Relaxed structures from a DFT study of an O vacancy near the interface of amorphous Al2O3 on amorphous SiO2

They can include metastable forms and reference structures, such as a clean host or a free molecule. Learned potentials proposed many of the starting structures, and made any amorphous part.

A periodic cell (Al52O147Si35, charge +1, net moment 1 μB), relaxed in r2SCAN:
234
Lattice="11 0 0 0 11 0 0 0 24.3453" pbc="T T T"
Al 2.531 2.691 0.045
O 0.916 2.005 0.192
Si 7.061 7.504 0.26
O 3.944 9.012 0.269
Si 8.87 5.293 0.399
O 3.082 6.034 0.378
Al 5.987 4.862 0.591
O 2.153 10.663 0.632
Al 10.485 2.918 0.724
Al 0.43 0.408 0.889
O 7.651 4.442 1.141
O 9.666 1.437 1.21
O 6.019 6.595 1.181
Al 9.854 7.854 1.177
O 8.08 8.385 1.218
Al 3.67 10.341 1.536
O 4.964 0.553 1.649
O 1.8 8.156 1.553
O 2.764 3.214 1.731
O 9.53 6.133 1.654
Al 2.397 6.513 1.874
O 5.441 4.119 2.071
O 10.914 3.567 2.317
Al 8.541 1.289 2.55
O 10.509 8.585 2.583
O 0.544 10.949 2.626
O 7.444 10.908 2.669
Al 4.102 3.43 2.841
O 1.271 5.502 2.807
Al 7.423 9.159 2.811
Al 10.352 5.199 2.941
Al 5.428 6.87 2.915
O 5.819 8.541 2.941
Al 1.223 9.276 2.869
O 7.143 2.339 3.041
Al 1.536 3.642 3.034
Al 7.184 4.178 2.974
O 3.048 9.971 3.131
Al 5.914 0.981 3.222
O 3.665 6.595 3.187
O 8.8 4.452 3.652
O 4.523 2.077 3.847
O 6.338 5.644 3.894
Al 0.297 0.952 4.043
O 9.566 1.392 3.993
O 1.643 2.092 4.018
O 3.007 4.12 4.126
O 8.395 8.424 4.058
O 10.266 6.284 4.309
Al 10.2 8.02 4.315
O 0.998 8.57 4.485
O 5.56 10.846 4.606
Al 3.047 5.829 4.738
Al 3.889 10.252 4.654
Al 3.166 2.242 5.074
Al 9.173 5.204 5.32
O 10.822 3.318 5.436
Al 9.35 2.378 5.456
O 0.238 10.91 5.505
O 2.996 0.478 5.617
O 3.565 8.77 5.578
Al 6.23 5.949 5.743
O 4.4 5.71 5.79
Al 7.888 8.228 5.775
O 8.013 6.401 5.938
O 8.329 3.685 6.024
Al 1.869 8.317 5.956
O 1.98 6.565 6.089
O 6.107 7.733 6.149
O 7.962 10.052 6.083
Al 6.491 0.047 6.185
O 9.838 8.364 6.163
O 6.545 1.695 6.547
Al 9.677 10.424 6.461
Al 1.593 0.121 6.632
O 3.46 3.027 6.642
O 10.293 5.493 6.725
O 9.457 1.232 6.768
Al 4.726 8.524 6.883
Al 10.956 3.933 7.048
O 6.087 4.622 7.014
Al 7.089 3.188 7.146
O 5.575 10.017 7.221
Al 4.329 4.577 7.264
O 1.691 9.478 7.349
Al 9.811 6.917 7.627
O 1.268 1.461 7.703
O 1.525 4.241 7.69
Al 1.825 5.948 7.859
O 10.13 10.472 8.193
Al 2.503 2.824 8.267
O 3.537 5.883 8.324
Al 10.499 1.312 8.355
O 10.104 3.109 8.381
O 0.456 6.983 8.455
O 8.748 8.126 8.504
O 3.995 8.75 8.508
O 8.703 5.699 8.745
O 7.338 3.302 8.945
O 4.239 3.589 8.928
Al 2.429 9.375 9.024
Al 5.705 9.625 8.978
Al 8.927 9.714 9.233
O 7.318 10.409 9.288
Al 8.96 4.049 9.359
Al 7.733 7.005 9.411
O 6.213 7.933 9.616
O 5.048 0.128 9.696
Al 5.803 3.645 9.826
O 1.903 2.732 9.941
O 2.42 10.866 9.947
Al 3.695 5.357 10.143
O 1.744 5.462 10.147
O 10.828 1.029 10.184
Al 0.665 6.888 10.247
O 1.885 8.214 10.31
O 5.588 5.291 10.374
Al 6.663 0.655 10.5
Al 1.575 1.238 10.824
O 9.495 9.873 10.847
O 8.289 1.241 10.902
O 9.792 4.158 10.891
O 5.9 2.403 11.094
O 7.76 6.74 11.141
O 3.992 6.882 11.121
Al 4.029 10.839 11.099
Si 9.637 0.421 11.214
Al 5.847 6.976 11.226
O 10.291 7.259 11.171
Al 1.492 3.96 11.272
Si 2.922 7.995 11.631
O 3.309 4.156 11.662
O 3.681 9.338 11.869
O 5.812 10.912 11.925
O 3.078 0.99 12.046
O 0.931 2.368 12.201
O 7.596 3.969 12.205
Si 9.036 7.074 12.154
Si 9.175 4.286 12.39
Si 6.435 2.957 12.588
O 0.897 4.975 12.589
O 10.167 0.626 12.725
O 1.986 7.389 12.775
O 5.996 7.759 12.795
O 9.252 5.749 13.048
O 8.561 8.24 13.161
Si 10.779 2.008 13.331
O 5.309 3.869 13.308
Si 3.704 4.025 13.261
O 9.728 3.2 13.419
Si 6.087 0.237 13.492
O 6.854 1.683 13.496
Si 1.648 5.987 13.565
Si 3.227 1.104 13.686
Si 7.062 8.401 13.816
O 3.106 2.691 13.988
O 3.083 5.314 14.021
O 6.876 10.008 14.128
O 4.641 0.498 14.165
O 2.109 0.194 14.403
O 0.712 6.399 14.787
O 0.164 1.741 14.87
O 7 7.709 15.278
Si 1.058 0.596 15.575
O 0.205 10.355 16.115
Si 0.033 6.463 16.231
O 9.831 5.391 16.424
O 10.422 7.938 16.499
O 1.883 1.215 16.799
Si 6.864 7.777 16.882
O 1.177 6.137 17.313
O 5.431 7.156 17.317
Si 10.716 9.324 17.265
O 7.075 9.353 17.356
O 8.188 1.119 17.599
O 7.85 6.687 17.556
Si 8.875 5.463 17.737
O 1.615 3.58 17.799
O 8.236 3.955 17.921
O 3.165 8.081 17.898
O 9.45 9.903 18.065
Si 7.974 10.527 18.092
Si 1.855 2.039 18.166
Si 1.87 5.091 18.308
O 3.449 5.484 18.311
Si 4.221 6.927 18.33
O 0.781 9.07 18.441
Si 8.053 2.469 18.561
O 3.279 1.891 18.926
O 9.778 5.965 18.996
Si 2.269 8.878 18.965
O 0.763 1.349 19.192
O 6.56 2.262 19.193
O 2.927 10.315 19.192
O 7.313 10.745 19.576
O 9.097 2.377 19.837
O 1.145 5.169 19.766
Si 3.394 0.639 19.948
O 4.679 7.135 19.895
Si 6.397 0.962 20.16
Si 10.685 5.652 20.294
O 2.307 8.023 20.348
O 4.903 0.447 20.372
Si 0.818 1.222 20.826
O 9.741 4.626 21.12
Si 3.637 7.474 21.099
O 2.375 0.916 21.21
Si 9.72 3.04 21.189
O 0.278 2.629 21.391
O 10.985 6.781 21.381
O 10.852 0.143 21.54
O 6.788 1.439 21.631
O 4.258 8.691 21.988
O 3.368 6.214 22.064
O 9.834 8.89 22.145
O 8.919 2.568 22.52
Si 10.979 7.818 22.584
Si 9.988 10.387 22.688
Si 7.796 1.462 22.857
O 1.455 8.438 22.862
O 8.534 0.032 22.962
O 2.634 3.918 23.227
Si 4.942 9.262 23.3
O 5.153 10.831 23.288
Si 3.523 5.256 23.358
O 5.085 4.797 23.52
O 6.313 8.444 23.583
O 7.951 6.344 23.872
O 10.509 7.292 24.043
O 10.71 10.263 24.149
O 6.919 1.838 24.178
O 9.937 4.288 24.176
Al 5.342 1.163 24.335
Al 2.106 8.971 24.325

A periodic cell (Al52O147Si35, charge +1, net moment 1 μB), relaxed in r2SCAN:
234
Lattice="11 0 0 0 11 0 0 0 24.3453" pbc="T T T"
Al 5.433 1.249 0.016
Si 9.467 5.575 0.025
O 0.551 2.156 0.178
Si 7.151 7.369 0.239
O 3.846 9.206 0.187
Al 6.591 4.576 0.364
O 3.324 6.152 0.44
O 8.452 4.217 0.515
O 2.038 10.816 0.61
Al 10.012 3.054 0.786
Al 0.307 0.557 0.946
Al 9.904 8.013 1.087
O 8.122 8.421 1.092
O 6.393 6.29 1.232
O 9.461 1.442 1.283
O 2.566 3.483 1.526
O 9.599 6.27 1.531
O 1.734 8.24 1.477
Al 3.556 10.481 1.493
O 4.934 0.596 1.645
O 5.788 3.908 1.841
Al 2.415 6.601 1.842
Al 4.217 3.039 1.97
O 10.767 3.619 2.357
O 1.162 5.603 2.567
O 10.469 8.655 2.561
O 0.446 0.025 2.651
Al 8.457 1.205 2.679
O 5.821 8.388 2.748
Al 7.382 9.101 2.709
O 7.326 10.861 2.667
Al 10.262 5.286 2.84
Al 5.419 6.717 2.79
Al 1.158 9.364 2.846
Al 1.486 3.772 2.986
O 2.978 10.049 3.083
O 3.638 6.605 3.184
Al 5.82 0.997 3.258
O 7.11 2.266 3.262
Al 6.988 4.069 3.265
O 8.638 4.587 3.549
O 4.396 2.244 3.572
O 1.613 2.135 3.813
O 6.138 5.519 3.96
O 8.345 8.414 3.998
Al 0.256 1.07 4.076
O 9.483 1.341 4.077
O 2.65 4.24 4.295
O 10.223 6.296 4.265
Al 10.161 8.042 4.274
O 0.948 8.624 4.455
Al 3.755 10.379 4.635
O 5.442 10.913 4.617
Al 3.011 5.876 4.76
Al 3.068 2.503 4.905
Al 9.078 5.246 5.249
O 2.899 0.641 5.532
Al 9.277 2.303 5.544
O 10.829 3.084 5.512
O 3.497 8.884 5.546
O 0.188 10.972 5.524
Al 7.837 8.254 5.716
Al 6.132 5.997 5.763
O 8.274 3.691 5.934
O 4.326 5.796 5.863
O 7.931 6.423 5.9
Al 1.812 8.403 5.937
O 7.92 10.069 6.031
O 1.932 6.664 6.095
O 6.051 7.795 6.087
O 9.785 8.367 6.123
Al 6.455 0.077 6.17
O 6.526 1.733 6.497
Al 9.642 10.415 6.472
Al 1.567 0.215 6.606
O 3.431 3.067 6.606
O 10.227 5.45 6.647
Al 4.675 8.595 6.823
O 9.333 1.194 6.872
Al 10.927 3.907 7.026
O 6.044 4.648 7.004
Al 7.053 3.222 7.124
O 5.551 10.057 7.218
Al 4.279 4.587 7.268
O 1.669 9.56 7.329
Al 9.768 6.88 7.593
O 1.228 1.488 7.739
O 1.479 4.271 7.684
Al 1.797 5.98 7.801
O 10.128 10.435 8.202
Al 2.467 2.848 8.251
Al 10.461 1.3 8.379
O 10.067 3.111 8.377
O 3.477 5.872 8.353
O 0.404 6.953 8.43
O 8.725 8.109 8.486
O 3.964 8.762 8.466
O 8.673 5.685 8.717
O 7.305 3.311 8.924
O 4.209 3.576 8.917
Al 2.407 9.412 8.994
Al 5.682 9.611 8.963
Al 8.914 9.691 9.234
O 7.3 10.385 9.288
Al 8.933 4.043 9.359
Al 7.706 6.996 9.393
O 6.185 7.919 9.602
O 5.029 0.111 9.696
Al 5.766 3.636 9.815
O 1.873 2.752 9.946
O 2.405 10.882 9.952
O 10.8 1.024 10.197
Al 3.648 5.354 10.15
O 1.703 5.469 10.206
Al 0.639 6.893 10.218
O 1.862 8.224 10.263
O 5.553 5.277 10.377
Al 6.642 0.635 10.494
Al 1.554 1.252 10.82
O 8.263 1.23 10.899
O 9.771 4.154 10.892
O 9.471 9.862 10.853
O 5.883 2.395 11.084
O 7.739 6.726 11.123
O 3.971 6.887 11.104
Al 4.001 10.841 11.098
Si 9.61 0.41 11.221
Al 5.822 6.964 11.214
O 10.268 7.252 11.15
Al 1.458 3.965 11.293
Si 2.892 7.998 11.59
O 3.286 4.15 11.669
O 3.648 9.336 11.858
O 5.786 10.907 11.926
O 3.056 0.988 12.064
Si 9.017 7.067 12.133
O 0.905 2.354 12.214
O 7.579 3.964 12.205
Si 9.157 4.281 12.393
Si 6.418 2.948 12.577
O 10.13 0.619 12.738
O 0.881 4.938 12.656
O 1.95 7.377 12.721
O 5.984 7.744 12.791
O 9.233 5.75 13.041
O 8.549 8.243 13.132
Si 10.752 1.996 13.342
O 5.295 3.854 13.306
Si 3.691 4.027 13.262
O 9.705 3.194 13.427
Si 6.067 0.235 13.488
O 6.843 1.676 13.488
Si 1.654 5.997 13.558
Si 3.211 1.112 13.7
Si 7.056 8.398 13.797
O 3.087 2.7 14.001
O 3.097 5.336 14.013
O 6.855 10.001 14.122
O 4.629 0.506 14.173
O 2.108 0.207 14.453
O 0.771 6.479 14.798
O 0.131 1.72 14.886
O 7.039 7.712 15.267
Si 1.046 0.607 15.613
Si 0.121 6.463 16.249
O 0.218 10.36 16.192
O 9.91 5.39 16.376
O 10.524 7.921 16.626
O 1.854 1.246 16.844
Si 6.933 7.767 16.869
O 1.269 6.074 17.304
O 5.495 7.162 17.311
O 7.18 9.332 17.372
Si 10.798 9.324 17.364
O 7.912 6.649 17.521
O 8.335 1.084 17.666
Si 8.927 5.413 17.662
O 8.295 3.905 17.821
O 1.637 3.562 17.949
O 3.206 8.037 17.922
Si 8.057 10.496 18.147
Si 1.865 2.004 18.246
O 9.526 9.851 18.199
Si 4.308 6.923 18.346
Si 1.964 5.088 18.354
O 3.546 5.47 18.362
O 0.893 9.127 18.53
Si 8.148 2.468 18.559
O 3.3 1.855 18.982
O 9.812 5.819 18.962
Si 2.385 8.871 19.019
O 6.643 2.261 19.156
O 3.134 10.271 19.221
O 0.794 1.266 19.274
O 7.333 10.739 19.6
O 1.248 5.271 19.812
O 9.171 2.512 19.874
O 4.819 7.196 19.884
Si 3.474 0.617 20.008
Si 6.473 1.002 20.172
Si 10.753 5.696 20.249
O 2.445 8.031 20.414
O 4.977 0.565 20.496
Si 0.878 1.169 20.912
Si 3.836 7.568 21.127
Si 9.845 3.108 21.229
O 9.941 4.704 21.249
O 10.903 7.008 21.15
O 2.426 0.816 21.258
O 0.382 2.623 21.414
O 6.974 1.554 21.582
O 10.908 0.15 21.724
O 4.377 8.88 21.938
O 3.703 6.36 22.166
O 9.71 8.949 22.26
Si 10.904 7.869 22.469
O 9.057 2.689 22.603
Si 9.963 10.426 22.829
Si 7.873 1.608 22.877
O 1.325 8.495 22.878
O 8.565 0.169 23.083
O 2.664 4.178 23.197
Si 5.007 9.31 23.342
Si 3.773 5.338 23.434
O 5.46 10.837 23.39
O 5.285 4.739 23.582
O 8.069 6.325 23.712
O 6.172 8.245 23.696
O 10.41 7.103 23.875
O 6.936 2.091 24.12
O 10.772 4.522 24.182
Al 1.516 3.617 24.317
Al 2.018 9.137 24.29
O 10.621 10.181 24.327

A periodic cell (Al52O147Si35, charge +2), relaxed in r2SCAN:
234
Lattice="11 0 0 0 11 0 0 0 24.3453" pbc="T T T"
O 0.775 2.145 0.082
Al 2.5 2.266 0.068
Si 7.058 7.271 0.151
O 3.922 9.152 0.278
O 2.37 0.317 0.374
Si 8.887 5.211 0.384
O 3.166 5.849 0.448
Al 6.06 4.68 0.598
Al 6.505 0.366 0.664
Al 10.453 2.98 0.754
Al 0.493 0.587 0.905
O 8.061 8.286 1.001
Al 9.891 7.815 1.095
O 7.725 4.306 1.169
O 6.138 6.424 1.241
O 9.767 1.44 1.273
O 1.832 8.368 1.436
O 9.485 6.13 1.616
O 2.744 3.04 1.715
Al 2.351 6.643 1.73
O 5.181 0.425 1.871
Al 4.341 9.824 1.89
O 5.489 3.986 2.098
O 7.648 10.79 2.051
O 10.86 3.608 2.353
Al 8.588 1.252 2.529
O 10.457 8.632 2.511
O 5.69 8.665 2.52
Al 7.459 9.098 2.538
O 0.663 0.002 2.599
O 1.21 5.603 2.64
Al 4.028 3.483 2.799
Al 5.391 6.862 2.827
Al 1.255 9.317 2.833
Al 1.523 3.705 2.927
Al 10.333 5.255 2.925
Al 7.179 4.152 2.995
O 7.158 2.219 3.114
O 3.627 6.737 3.124
O 3.133 9.944 3.151
Al 5.726 1.182 3.429
O 8.77 4.478 3.654
O 4.432 2.225 3.946
O 6.279 5.685 3.863
O 8.222 8.395 3.905
Al 0.308 0.986 4.037
O 9.538 1.322 4
O 1.591 2.192 4.021
O 2.936 4.266 4.012
Al 10.162 8.067 4.231
O 10.222 6.326 4.297
O 0.986 8.578 4.413
O 5.529 10.86 4.601
Al 3.007 5.939 4.688
Al 3.819 10.311 4.732
Al 3.04 2.321 5.104
Al 9.123 5.228 5.312
Al 9.287 2.363 5.45
O 10.754 3.293 5.457
O 0.241 10.943 5.484
O 2.941 0.55 5.641
O 3.491 8.804 5.591
Al 6.177 5.993 5.71
Al 7.853 8.269 5.685
O 4.342 5.779 5.764
O 7.966 6.44 5.914
Al 1.78 8.353 5.939
O 8.256 3.688 5.984
O 6.046 7.791 6.03
O 9.768 8.541 5.954
O 7.889 10.088 6.006
O 1.908 6.6 6.067
Al 6.451 0.068 6.221
Al 9.634 10.413 6.389
O 6.449 1.737 6.479
O 3.36 3.124 6.626
Al 1.54 0.146 6.661
O 9.383 1.21 6.747
O 10.221 5.473 6.728
Al 4.673 8.516 6.865
O 6.027 4.663 6.977
Al 7.017 3.216 7.121
Al 10.88 3.899 7.067
Al 4.268 4.629 7.249
O 5.502 10.025 7.201
O 1.637 9.493 7.349
O 1.204 1.496 7.703
O 1.428 4.261 7.724
Al 1.76 5.963 7.832
Al 9.726 6.736 7.805
O 10.078 10.442 8.137
Al 10.431 1.282 8.345
Al 2.439 2.867 8.287
O 3.466 5.904 8.31
O 10.009 3.072 8.381
O 0.386 6.944 8.49
O 8.694 8.065 8.46
O 3.952 8.741 8.492
O 8.627 5.635 8.811
O 7.253 3.289 8.917
O 4.178 3.604 8.9
Al 2.394 9.38 9.021
Al 5.65 9.617 8.964
Al 8.88 9.679 9.179
O 7.275 10.393 9.219
Al 8.886 3.962 9.421
Al 7.652 6.985 9.428
O 6.161 7.934 9.608
O 5.014 0.128 9.674
Al 5.728 3.642 9.818
O 2.395 10.873 9.931
O 1.856 2.735 9.954
Al 3.637 5.369 10.15
O 10.803 0.99 10.157
O 1.716 5.459 10.184
O 5.54 5.3 10.347
Al 0.644 6.877 10.293
O 1.848 8.218 10.294
Al 6.634 0.651 10.458
Al 1.543 1.229 10.824
O 8.271 1.248 10.8
O 9.426 9.853 10.799
O 9.814 4.127 10.896
O 5.861 2.394 11.07
O 3.954 6.892 11.117
Al 4.01 10.849 11.095
Si 9.594 0.4 11.169
O 7.701 6.737 11.152
Al 5.796 6.98 11.242
O 10.23 7.24 11.155
Al 1.455 3.944 11.298
O 3.292 4.152 11.649
Si 2.884 8.007 11.622
O 3.643 9.348 11.857
O 5.808 10.903 11.893
O 3.063 1.006 12.031
O 7.598 3.943 12.12
O 0.888 2.328 12.21
Si 8.989 7.059 12.16
Si 9.172 4.263 12.39
Si 6.427 2.955 12.552
O 0.876 4.945 12.627
O 10.087 0.604 12.69
O 1.92 7.378 12.728
O 5.949 7.773 12.798
O 9.217 5.728 13.042
Si 3.71 4.044 13.245
O 8.524 8.225 13.164
Si 10.726 1.959 13.332
O 5.319 3.885 13.274
O 6.868 1.683 13.446
O 9.692 3.171 13.427
Si 6.087 0.243 13.462
Si 1.64 5.985 13.566
Si 3.226 1.132 13.672
Si 7.024 8.403 13.82
O 3.106 2.718 13.973
O 3.102 5.349 13.986
O 4.648 0.531 14.129
O 6.863 10.015 14.111
O 2.127 0.222 14.405
O 0.735 6.417 14.797
O 0.101 1.657 14.864
O 6.945 7.709 15.275
Si 1.074 0.589 15.586
O 0.333 10.29 16.142
Si 0.114 6.461 16.268
O 9.962 5.337 16.48
O 10.462 7.916 16.549
O 1.86 1.277 16.795
Si 6.946 7.801 16.885
O 1.318 6.197 17.302
Si 10.809 9.295 17.306
O 7.225 9.378 17.294
O 7.947 6.681 17.476
O 5.551 7.245 17.471
O 8.228 1.152 17.627
O 1.896 3.66 17.77
Si 8.956 5.469 17.751
O 8.281 3.979 17.988
Si 2.017 2.111 18.145
O 3.354 8.27 18.085
O 9.573 9.962 18.085
Si 8.08 10.542 18.078
Si 2.015 5.171 18.317
O 3.564 5.626 18.409
Si 4.351 7.052 18.493
O 0.856 8.996 18.489
Si 8.133 2.48 18.617
O 3.467 1.802 18.804
O 9.85 6.053 18.987
Si 2.309 8.904 19.128
O 0.928 1.588 19.263
O 6.707 2.238 19.389
O 2.766 10.374 19.55
O 7.41 10.678 19.562
O 1.214 5.183 19.74
O 9.256 2.391 19.817
Si 3.502 0.716 20.003
O 4.782 7.175 20.077
Si 6.52 0.857 20.232
Si 10.778 5.726 20.265
O 5 0.387 20.382
O 2.351 7.926 20.429
Si 1.011 1.395 20.879
O 9.838 4.702 21.082
Si 9.743 3.128 21.179
Si 3.674 7.452 21.243
O 2.599 1.298 21.256
O 0.089 6.847 21.363
O 0.293 0.088 21.526
O 0.232 2.621 21.567
O 6.921 1.063 21.767
O 4.206 8.807 22.055
O 3.42 6.147 22.188
O 10.008 8.973 22.224
O 8.713 2.825 22.394
Si 0.145 7.846 22.595
Si 10.364 10.457 22.676
Si 7.969 1.492 22.867
O 1.595 8.502 22.917
O 9.058 0.305 23.046
O 2.958 3.584 23.376
Si 3.626 5.069 23.415
O 6.077 7.883 23.449
Si 5.034 9.115 23.374
O 5.228 4.756 23.508
O 5.935 10.377 23.747
O 7.978 6.156 23.783
O 10.619 7.253 24.015
O 9.99 4.293 24.127
O 0.134 10.257 24.166
O 7.235 1.738 24.304
Al 2.061 9.5 24.252

A periodic cell (Al52O147Si35, charge +2), relaxed in r2SCAN:
234
Lattice="11 0 0 0 11 0 0 0 24.3453" pbc="T T T"
Al 2.251 3.073 0.062
O 0.866 2.089 0.203
Si 7.01 7.236 0.206
O 3.865 9.127 0.249
Si 8.842 5.13 0.37
O 3.178 6.045 0.425
Al 6.009 4.649 0.603
Al 6.474 0.332 0.724
O 2.27 10.902 0.714
Al 10.406 2.866 0.808
Al 0.524 0.475 0.965
Al 9.838 7.748 1.113
O 8.029 8.231 1.059
O 7.679 4.24 1.161
O 9.761 1.329 1.298
O 6.087 6.36 1.263
O 1.771 8.26 1.493
O 9.468 6.046 1.587
Al 3.715 10.385 1.576
O 2.723 3.309 1.724
O 5.062 0.538 1.824
Al 2.357 6.603 1.823
O 5.457 3.938 2.098
O 7.56 10.754 2.127
O 10.837 3.545 2.374
O 10.457 8.529 2.524
Al 8.566 1.184 2.571
O 1.173 5.544 2.649
Al 7.437 9.031 2.647
O 0.541 10.921 2.674
O 5.815 8.487 2.81
Al 4.011 3.574 2.897
Al 10.289 5.207 2.918
Al 5.393 6.816 2.896
Al 1.202 9.26 2.873
Al 7.152 4.101 3.006
O 7.14 2.186 3.115
Al 1.46 3.703 3.054
O 3.61 6.614 3.185
O 3.05 9.966 3.152
Al 5.689 1.176 3.413
O 8.751 4.433 3.655
O 4.401 2.234 3.946
O 6.251 5.565 3.903
O 9.514 1.301 4.04
O 1.602 2.115 3.991
O 8.35 8.447 4.002
Al 0.278 0.941 4.085
O 2.864 4.229 4.14
O 10.21 6.274 4.287
Al 10.158 8.012 4.286
O 0.953 8.547 4.473
O 5.53 10.873 4.603
Al 3.843 10.246 4.69
Al 2.998 5.913 4.785
Al 3.036 2.268 5.132
Al 9.114 5.198 5.316
Al 9.301 2.339 5.492
O 10.793 3.246 5.459
O 0.218 10.9 5.536
O 2.944 0.492 5.629
O 3.506 8.767 5.6
Al 6.179 5.947 5.741
Al 7.841 8.234 5.736
O 4.355 5.734 5.807
O 7.956 6.406 5.891
O 8.29 3.672 6.015
Al 1.795 8.331 5.984
O 1.923 6.586 6.128
O 6.056 7.746 6.104
O 9.787 8.37 6.122
O 7.926 10.052 6.052
Al 6.472 0.048 6.212
O 6.503 1.713 6.488
Al 9.645 10.396 6.477
Al 1.557 0.122 6.678
O 3.395 3.056 6.656
O 10.239 5.481 6.704
O 9.396 1.2 6.799
Al 4.683 8.509 6.898
O 6.044 4.621 7
Al 7.046 3.191 7.146
Al 10.913 3.925 7.053
O 5.531 10.015 7.21
Al 4.287 4.59 7.281
O 1.652 9.483 7.375
Al 9.767 6.89 7.646
O 1.227 1.479 7.715
O 1.474 4.251 7.701
Al 1.787 5.948 7.932
O 10.11 10.451 8.203
Al 2.458 2.843 8.294
O 3.515 5.898 8.332
Al 10.457 1.305 8.377
O 10.052 3.103 8.378
O 0.399 6.987 8.462
O 8.707 8.124 8.488
O 3.961 8.765 8.518
O 8.656 5.693 8.734
O 7.293 3.303 8.936
O 4.203 3.59 8.923
Al 2.403 9.397 9.049
Al 5.671 9.638 8.98
Al 8.893 9.707 9.242
O 7.289 10.423 9.262
Al 8.919 4.043 9.371
Al 7.69 7.007 9.405
O 6.178 7.945 9.598
O 5.023 0.151 9.684
Al 5.762 3.658 9.827
O 2.395 10.9 9.945
O 1.858 2.753 9.957
O 1.713 5.489 10.11
O 10.802 1.031 10.193
Al 3.667 5.382 10.159
Al 0.626 6.912 10.259
O 1.85 8.232 10.313
O 5.553 5.31 10.36
Al 6.638 0.678 10.488
Al 1.545 1.258 10.846
O 8.265 1.268 10.87
O 9.785 4.178 10.884
O 9.445 9.889 10.856
O 5.865 2.421 11.09
O 7.719 6.75 11.132
O 3.96 6.905 11.126
Al 4.011 10.877 11.101
Si 9.601 0.437 11.218
Al 5.815 7 11.222
O 10.241 7.285 11.151
Al 1.449 3.983 11.275
Si 2.895 8.025 11.634
O 3.273 4.192 11.652
O 3.659 9.367 11.845
O 5.792 10.942 11.916
O 3.05 1.017 12.052
Si 8.996 7.096 12.145
O 0.897 2.392 12.216
O 7.58 3.986 12.161
Si 9.155 4.31 12.383
Si 6.413 2.99 12.575
O 0.865 5.032 12.562
O 10.12 0.653 12.729
O 1.952 7.434 12.777
O 5.966 7.808 12.772
O 9.216 5.774 13.039
O 8.534 8.277 13.131
Si 10.741 2.027 13.344
O 5.293 3.921 13.281
Si 3.685 4.071 13.252
O 9.698 3.229 13.421
Si 6.074 0.275 13.484
O 6.841 1.721 13.482
Si 1.615 6.028 13.56
Si 3.216 1.151 13.692
Si 7.04 8.44 13.792
O 3.096 2.739 13.98
O 3.054 5.358 14.005
O 6.862 10.044 14.114
O 4.632 0.543 14.157
O 2.11 0.258 14.436
O 0.672 6.433 14.777
O 0.121 1.754 14.881
O 6.995 7.722 15.236
Si 1.053 0.65 15.604
O 0.269 10.362 16.131
Si 0.023 6.513 16.234
O 9.857 5.401 16.444
O 10.384 7.978 16.506
O 1.831 1.311 16.835
Si 6.893 7.834 16.837
O 1.214 6.27 17.291
O 5.441 7.312 17.311
O 7.151 9.409 17.263
Si 10.735 9.352 17.275
O 7.838 6.706 17.51
O 8.133 1.184 17.614
O 1.858 3.748 17.7
Si 8.86 5.489 17.727
O 8.194 3.995 17.958
O 3.267 8.389 17.991
Si 1.974 2.214 18.142
O 9.495 10.007 18.054
Si 7.997 10.571 18.054
Si 1.953 5.25 18.278
O 3.488 5.75 18.381
Si 4.277 7.177 18.382
O 0.774 9.056 18.467
Si 8.062 2.506 18.612
O 3.424 1.953 18.825
O 9.768 6.022 18.97
Si 2.249 9.03 19.058
O 0.876 1.736 19.274
O 6.665 2.263 19.433
O 2.685 10.522 19.431
O 7.332 10.688 19.54
O 1.168 5.212 19.71
O 9.209 2.425 19.791
O 4.788 7.377 19.934
Si 3.445 0.82 19.979
Si 6.463 0.862 20.241
Si 10.718 5.721 20.23
O 4.928 0.439 20.358
O 2.363 8.102 20.392
Si 0.953 1.424 20.871
O 9.832 4.696 21.1
Si 3.738 7.678 21.138
O 2.544 1.368 21.249
Si 9.649 3.128 21.185
O 0.004 6.883 21.284
O 0.305 0.044 21.439
O 0.097 2.548 21.651
O 6.862 0.988 21.786
O 4.28 8.97 22.006
O 3.584 6.4 22.124
O 9.947 9 22.187
O 8.537 2.877 22.342
Si 0.033 7.827 22.553
Si 10.36 10.477 22.616
Si 7.913 1.489 22.858
O 1.523 8.373 22.887
O 9.11 0.407 22.971
O 2.614 4.093 23.145
Si 3.618 5.365 23.353
Si 5.02 9.117 23.41
O 5.091 4.693 23.547
O 6.027 7.849 23.493
O 7.912 6.102 23.809
O 5.931 10.355 23.802
O 10.491 7.245 23.97
O 0.128 10.264 24.093
O 9.952 4.17 24.154
O 7.235 1.68 24.327
Al 1.957 9.244 24.286
